Relaxed structures from a DFT study of the reaction SiH4(g) → SiH3* + H* (dissociative adsorption; SiH3 goes to the N atom and H to the Ga atom) at two bonded surface atoms (bare Ga and bare N) on clean GaN(10-10)

They can include metastable forms and reference structures, such as a clean host or a free molecule. Learned potentials proposed many of the starting structures, and made any amorphous part.

A slab (Ga48H20N48Si), relaxed in r2SCAN+rVV10 with the first 48 atoms held:
117
Lattice="12.7076 0 0 0 10.3482 0 0 0 25" pbc="T T F"
H 0 4.658 6
H 3.177 4.658 6
H 6.354 4.658 6
H 9.531 4.658 6
H 0 9.832 6
H 3.177 9.832 6
H 6.354 9.832 6
H 9.531 9.832 6
H 0 2.281 6.529
H 3.177 2.281 6.529
H 6.354 2.281 6.529
H 9.531 2.281 6.529
H 0 7.455 6.529
H 3.177 7.455 6.529
H 6.354 7.455 6.529
H 9.531 7.455 6.529
Ga 0 0 7.483
Ga 3.177 0 7.483
Ga 6.354 0 7.483
Ga 9.531 0 7.483
N 0 1.949 7.483
N 3.177 1.949 7.483
N 6.354 1.949 7.483
N 9.531 1.949 7.483
Ga 0 5.174 7.483
Ga 3.177 5.174 7.483
Ga 6.354 5.174 7.483
Ga 9.531 5.174 7.483
N 0 7.123 7.483
N 3.177 7.123 7.483
N 6.354 7.123 7.483
N 9.531 7.123 7.483
Ga 1.589 2.587 8.4
Ga 4.765 2.587 8.4
Ga 7.942 2.587 8.4
Ga 11.119 2.587 8.4
N 1.589 4.536 8.4
N 4.765 4.536 8.4
N 7.942 4.536 8.4
N 11.119 4.536 8.4
Ga 1.589 7.761 8.4
Ga 4.765 7.761 8.4
Ga 7.942 7.761 8.4
Ga 11.119 7.761 8.4
N 1.589 9.71 8.4
N 4.765 9.71 8.4
N 7.942 9.71 8.4
N 11.119 9.71 8.4
N 1.591 1.924 10.221
N 4.765 1.923 10.219
N 7.938 1.925 10.223
N 11.119 1.923 10.22
Ga 1.59 5.131 10.246
Ga 4.765 5.131 10.245
Ga 7.941 5.13 10.246
Ga 11.119 5.132 10.246
N 1.589 7.097 10.221
N 4.766 7.097 10.22
N 7.943 7.097 10.22
N 11.12 7.097 10.221
Ga 1.59 10.309 10.246
Ga 4.765 10.309 10.244
Ga 7.942 10.309 10.245
Ga 11.12 10.307 10.246
Ga 0.001 2.585 11.105
Ga 3.183 2.587 11.115
Ga 6.346 2.587 11.118
Ga 9.529 2.585 11.106
Ga 0.001 7.76 11.107
Ga 3.177 7.758 11.105
Ga 6.354 7.758 11.104
Ga 9.531 7.76 11.105
N 0 4.521 11.163
N 3.177 4.524 11.162
N 6.353 4.522 11.163
N 9.531 4.521 11.163
N 0.002 9.696 11.165
N 3.179 9.694 11.165
N 6.352 9.694 11.162
N 9.531 9.696 11.163
N 3.178 1.907 12.989
N 6.346 1.906 12.999
N 9.53 1.903 12.998
N 12.706 1.903 12.996
N 0.002 7.078 12.998
N 3.179 7.079 12.997
N 6.352 7.077 12.995
N 9.532 7.076 12.996
Ga 0.002 5.13 13.086
Ga 3.186 5.126 13.086
Ga 6.343 5.124 13.086
Ga 9.529 5.129 13.087
Ga 0.002 10.305 13.089
Ga 3.176 10.312 13.081
Ga 6.358 10.309 13.073
Ga 9.532 10.305 13.087
Ga 1.59 2.724 13.626
Ga 7.938 2.723 13.63
Ga 11.118 2.725 13.633
Ga 1.591 7.899 13.634
Ga 4.766 7.9 13.632
Ga 7.942 7.895 13.629
Ga 11.12 7.897 13.634
Ga 4.759 2.702 13.723
N 1.591 4.514 13.889
N 4.765 4.515 13.899
N 7.939 4.513 13.889
N 11.12 4.516 13.892
N 1.592 9.69 13.897
N 4.769 9.695 13.905
N 7.941 9.686 13.89
N 11.12 9.688 13.894
H 4.529 1.878 15.483
H 6.465 0.518 16.043
Si 5.134 0.947 16.517
H 4.178 10.208 16.786
H 5.272 1.828 17.704

A slab (Ga48H20N48Si), relaxed in r2SCAN+rVV10 with the first 48 atoms held:
117
Lattice="12.7076 0 0 0 10.3482 0 0 0 25" pbc="T T F"
H 0 4.658 6
H 3.177 4.658 6
H 6.354 4.658 6
H 9.531 4.658 6
H 0 9.832 6
H 3.177 9.832 6
H 6.354 9.832 6
H 9.531 9.832 6
H 0 2.281 6.529
H 3.177 2.281 6.529
H 6.354 2.281 6.529
H 9.531 2.281 6.529
H 0 7.455 6.529
H 3.177 7.455 6.529
H 6.354 7.455 6.529
H 9.531 7.455 6.529
Ga 0 0 7.483
Ga 3.177 0 7.483
Ga 6.354 0 7.483
Ga 9.531 0 7.483
N 0 1.949 7.483
N 3.177 1.949 7.483
N 6.354 1.949 7.483
N 9.531 1.949 7.483
Ga 0 5.174 7.483
Ga 3.177 5.174 7.483
Ga 6.354 5.174 7.483
Ga 9.531 5.174 7.483
N 0 7.123 7.483
N 3.177 7.123 7.483
N 6.354 7.123 7.483
N 9.531 7.123 7.483
Ga 1.589 2.587 8.4
Ga 4.765 2.587 8.4
Ga 7.942 2.587 8.4
Ga 11.119 2.587 8.4
N 1.589 4.536 8.4
N 4.765 4.536 8.4
N 7.942 4.536 8.4
N 11.119 4.536 8.4
Ga 1.589 7.761 8.4
Ga 4.765 7.761 8.4
Ga 7.942 7.761 8.4
Ga 11.119 7.761 8.4
N 1.589 9.71 8.4
N 4.765 9.71 8.4
N 7.942 9.71 8.4
N 11.119 9.71 8.4
N 1.59 1.924 10.221
N 4.765 1.923 10.219
N 7.94 1.925 10.221
N 11.119 1.923 10.22
Ga 1.59 5.132 10.246
Ga 4.765 5.132 10.245
Ga 7.941 5.132 10.246
Ga 11.119 5.133 10.246
N 1.588 7.097 10.221
N 4.765 7.097 10.22
N 7.943 7.097 10.221
N 11.119 7.098 10.221
Ga 1.589 10.308 10.245
Ga 4.765 10.307 10.245
Ga 7.942 10.309 10.245
Ga 11.119 10.307 10.246
Ga 0.001 2.586 11.105
Ga 3.182 2.586 11.113
Ga 6.349 2.586 11.113
Ga 9.53 2.586 11.105
Ga 0.001 7.761 11.106
Ga 3.177 7.76 11.106
Ga 6.354 7.76 11.106
Ga 9.53 7.761 11.106
N 0 4.522 11.165
N 3.177 4.522 11.164
N 6.353 4.522 11.163
N 9.531 4.522 11.164
N 0 9.696 11.164
N 3.177 9.695 11.163
N 6.354 9.695 11.163
N 9.53 9.696 11.164
N -0.001 1.904 12.996
N 3.178 1.905 12.993
N 6.353 1.906 12.993
N 9.532 1.904 12.996
N 0 7.078 12.998
N 3.177 7.077 12.996
N 6.354 7.077 12.996
N 9.53 7.079 12.998
Ga 0.002 5.131 13.088
Ga 3.186 5.127 13.086
Ga 6.345 5.127 13.086
Ga 9.529 5.132 13.088
Ga 0 10.306 13.087
Ga 3.176 10.308 13.085
Ga 6.355 10.309 13.084
Ga 9.53 10.306 13.087
Ga 1.59 2.725 13.627
Ga 7.941 2.725 13.627
Ga 11.119 2.727 13.632
Ga 1.59 7.9 13.633
Ga 4.765 7.901 13.63
Ga 7.941 7.9 13.633
Ga 11.119 7.9 13.634
Ga 4.765 2.699 13.694
N 1.592 4.515 13.894
N 4.766 4.514 13.903
N 7.939 4.515 13.894
N 11.119 4.517 13.894
N 1.589 9.69 13.896
N 4.765 9.691 13.892
N 7.942 9.691 13.896
N 11.119 9.69 13.894
H 4.751 1.943 15.547
H 6.057 3.669 16.625
Si 4.804 2.897 16.731
H 3.584 3.724 16.696
H 4.819 1.994 17.907
